Relaxed structures: I-42d AgInSe2(110) on Fm-3m Mg2Sn(110)

2 cells of AgInSe2(110) on 3 of Mg2Sn(110), with [1-10] along [1-1-2]; the film is strained by −0.9% and −4.8% in the plane and +2.8% along its normal. The learned potential PET-MAD placed the film on the substrate, for up to three pairs of terminations. DFT then relaxed up to 6 Å on each side of the interface, with the rest of the substrate held and the rest of the film rigid, and the same atoms of each slab alone.

The interface (22 Ag, 22 In, 60 Mg, 44 Se and 30 Sn atoms), relaxed in r2SCAN+rVV10:
178
Lattice="4.7641 6.7374 0 -9.5282 6.7374 0 0 0 60.48" pbc="T T F"
Sn -2.38 3.37 6.985
Sn -7.144 10.107 6.985
Sn -2.38 10.107 6.985
Mg 0.003 1.825 7.269
Mg -4.761 4.908 7.271
Mg 0.003 4.908 7.271
Mg -4.761 8.563 7.269
Mg 0.003 8.563 7.269
Mg -4.761 11.646 7.271
Sn -0.001 0 9.48
Mg -2.381 1.732 9.453
Mg -2.379 5.004 9.45
Mg 2.385 5.004 9.45
Sn -4.766 6.738 9.48
Sn -0.001 6.738 9.48
Mg -7.146 8.47 9.453
Mg -2.381 8.47 9.453
Mg -2.379 11.741 9.45
Mg 0 1.684 11.876
Sn -2.382 3.369 11.876
Sn 2.382 3.369 11.876
Mg -4.764 5.053 11.876
Mg 0 5.053 11.876
Mg -4.764 8.422 11.876
Mg 0 8.422 11.876
Sn -2.382 10.106 11.876
Mg -4.764 11.79 11.876
Sn 0 0 14.258
Mg -2.382 1.684 14.258
Mg -7.146 5.053 14.258
Mg -2.382 5.053 14.258
Mg 2.382 5.053 14.258
Sn -4.764 6.737 14.258
Sn 0 6.737 14.258
Mg -7.146 8.422 14.258
Mg -2.382 8.422 14.258
Mg 0 1.684 16.64
Sn -2.382 3.369 16.64
Sn 2.382 3.369 16.64
Mg -4.764 5.053 16.64
Mg 0 5.053 16.64
Mg -4.764 8.422 16.64
Mg 0 8.422 16.64
Sn -2.382 10.106 16.64
Mg -4.764 11.79 16.64
Sn 0 0 19.022
Mg -2.382 1.684 19.022
Mg -7.146 5.053 19.022
Mg -2.382 5.053 19.022
Mg 2.382 5.053 19.022
Sn -4.764 6.737 19.022
Sn 0 6.737 19.022
Mg -7.146 8.422 19.022
Mg -2.382 8.422 19.022
Mg 0 1.684 21.404
Sn -2.382 3.369 21.404
Sn 2.382 3.369 21.404
Mg -4.764 5.053 21.404
Mg 0 5.053 21.404
Mg -4.764 8.422 21.404
Mg 0 8.422 21.404
Sn -2.382 10.106 21.404
Mg -4.764 11.79 21.404
Sn 0 0 23.786
Mg -2.382 1.684 23.786
Mg -7.146 5.053 23.786
Mg -2.382 5.053 23.786
Mg 2.382 5.053 23.786
Sn -4.764 6.737 23.786
Sn 0 6.737 23.786
Mg -7.146 8.422 23.786
Mg -2.382 8.422 23.786
Mg -4.764 8.612 25.956
Mg -4.835 11.696 26.041
Sn 2.282 3.261 26.129
Mg -0.043 4.968 26.097
Mg -4.646 5.12 26.11
Sn -2.41 3.337 26.248
Mg -0.037 8.391 26.199
Mg -0.097 1.6 26.253
Sn -2.314 10.285 26.33
Mg 2.402 4.972 28.424
Sn 0.068 6.532 28.395
Sn -4.326 7.361 28.354
Mg -7.047 8.29 28.637
Sn -4.299 12.839 28.689
Mg -6.335 5.07 28.868
Mg 1.685 8.88 28.873
Mg -2.488 5.356 29.393
Mg -1.525 8.422 29.617
In -4.443 10.04 29.733
Se -4.72 3.647 30.34
In -0.58 3.273 30.425
Se 2.189 3.363 30.5
Ag 1.526 6.429 30.697
Ag -5.383 6.833 30.811
Se -0.636 0.454 30.893
Se -2.74 7.042 31.398
Se -3.494 10.397 32.343
Ag -4.007 3.107 32.891
In -4.035 12.862 32.863
Se -1.407 3.534 33.02
Se 0.855 7.123 33.141
Se -6.429 7.182 33.114
In -1.487 6.058 33.372
Ag -5.714 9.771 33.423
Ag -3.143 9.72 34.942
Se 4.491 6.884 35.129
Se 2.05 3.602 35.207
In -5.221 6.121 35.18
In 2.033 6.192 35.23
Se -0.49 10.287 35.199
Ag -0.435 2.744 35.285
Se -2.841 7.099 35.321
Ag -1.693 6.176 37.417
Se -6.341 6.936 37.384
Se 0.805 6.936 37.384
In -6.403 9.51 37.418
In 0.743 9.51 37.418
Ag -4.075 12.913 37.417
Se -1.573 3.57 37.452
Se -3.955 10.307 37.452
In -0.448 2.77 39.645
Se 1.999 3.572 39.611
Ag -5.266 6.18 39.645
Ag 1.88 6.18 39.645
In -2.83 9.507 39.645
Se -0.383 10.31 39.611
Se -2.767 6.934 39.678
Se 4.379 6.934 39.678
Se -1.577 3.567 41.838
Se -3.959 10.304 41.838
In -1.639 6.141 41.872
Se -6.337 6.939 41.906
Se 0.809 6.939 41.906
Ag -6.457 9.545 41.871
Ag 0.689 9.545 41.871
In -4.021 12.878 41.872
Ag -0.502 2.812 44.099
Se 1.997 3.565 44.133
In -5.212 6.139 44.1
In 1.935 6.139 44.1
Se -2.765 6.941 44.065
Se 4.381 6.941 44.065
Ag -2.884 9.549 44.099
Se -0.385 10.302 44.133
Ag -1.693 6.176 46.325
Se -6.341 6.936 46.292
Se 0.805 6.936 46.292
In -6.403 9.51 46.327
In 0.743 9.51 46.327
Ag -4.075 12.913 46.325
Se -1.573 3.57 46.361
Se -3.955 10.307 46.361
In -0.46 2.736 48.532
Ag -5.246 6.131 48.507
Ag 1.9 6.131 48.507
In -2.842 9.474 48.532
Se 2.006 3.516 48.575
Se -2.732 6.908 48.592
Se 4.415 6.908 48.592
Se -0.376 10.253 48.575
Se -1.754 3.577 50.611
Se -4.136 10.315 50.611
Se -6.235 7.075 50.749
Se 0.911 7.075 50.749
In -8.634 6.148 50.754
In -1.488 6.148 50.754
Ag -6.756 9.733 51.087
Ag 0.39 9.733 51.087
Ag -0.033 2.662 52.256
Ag -2.416 9.399 52.256
In -4.815 5.699 52.383
In 2.331 5.699 52.383
Se -2.604 6.84 52.97
Se 4.542 6.84 52.97
Se 2.009 3.516 53.524
Se -0.373 10.253 53.524

The strained slab of I-42d AgInSe2(110) alone (22 Ag, 22 In and 44 Se atoms), relaxed in r2SCAN+rVV10:
88
Lattice="4.7641 6.7374 0 -9.5282 6.7374 0 0 0 38.4" pbc="T T F"
Se 1.969 3.592 7.541
Se -0.43 10.336 7.536
Se -2.697 6.835 8.111
Se 4.454 6.832 8.113
In 0.023 2.562 8.684
In -2.37 9.303 8.685
Ag -5.015 5.775 8.829
Ag 2.134 5.772 8.831
Ag -6.763 9.774 9.946
Ag 0.383 9.77 9.932
Se -1.729 3.447 10.34
In -1.643 6.028 10.322
In -4.024 12.764 10.326
Se -4.111 10.184 10.355
Se -6.438 7.117 10.462
Se 0.708 7.117 10.459
Se -5.101 3.607 12.488
Se 2.034 3.607 12.493
Se -2.765 6.953 12.489
Se 4.379 6.955 12.49
Ag -0.465 2.848 12.576
In -5.218 6.191 12.554
In 1.927 6.192 12.553
Ag -2.831 9.583 12.585
Se -6.381 6.967 14.723
Se 0.765 6.967 14.723
Se -1.613 3.601 14.791
Ag -1.732 6.207 14.756
In -6.443 9.541 14.757
In 0.703 9.541 14.757
Se -3.995 10.338 14.791
Ag -4.115 12.944 14.756
Se 1.959 3.603 16.95
Se -0.423 10.341 16.95
In -0.487 2.801 16.984
Ag -5.306 6.211 16.984
Ag 1.84 6.211 16.984
Se -2.807 6.965 17.017
Se 4.339 6.965 17.017
In -2.869 9.539 16.984
Se -1.617 3.598 19.177
In -1.679 6.172 19.211
Se -6.377 6.97 19.245
Se 0.769 6.97 19.245
Ag -6.497 9.576 19.21
Ag 0.649 9.576 19.21
Se -3.999 10.336 19.177
In -4.061 12.91 19.211
Ag -0.542 2.843 21.438
In -5.251 6.17 21.439
In 1.895 6.17 21.439
Se -2.805 6.972 21.404
Se 4.341 6.972 21.404
Ag -2.924 9.58 21.438
Se 1.957 3.596 21.472
Se -0.425 10.334 21.472
Se -6.381 6.967 23.631
Se 0.765 6.967 23.631
Se -1.613 3.601 23.7
Ag -1.732 6.207 23.665
In -6.443 9.541 23.666
In 0.703 9.541 23.666
Se -3.995 10.338 23.7
Ag -4.115 12.944 23.665
Ag -5.286 6.162 25.846
Ag 1.86 6.162 25.846
In -0.5 2.768 25.87
Se 1.966 3.547 25.914
Se -2.771 6.939 25.931
Se 4.375 6.939 25.931
In -2.882 9.505 25.87
Se -0.416 10.284 25.914
Se -1.794 3.608 27.95
Se -4.176 10.346 27.95
In -8.674 6.179 28.093
In -1.528 6.179 28.093
Se -6.275 7.107 28.088
Se 0.871 7.107 28.088
Ag -6.796 9.764 28.426
Ag 0.35 9.764 28.426
Ag -0.073 2.693 29.595
Ag -2.455 9.43 29.595
In -4.855 5.73 29.722
In 2.291 5.73 29.722
Se -2.644 6.871 30.309
Se 4.502 6.871 30.309
Se 1.969 3.547 30.863
Se -0.413 10.285 30.863
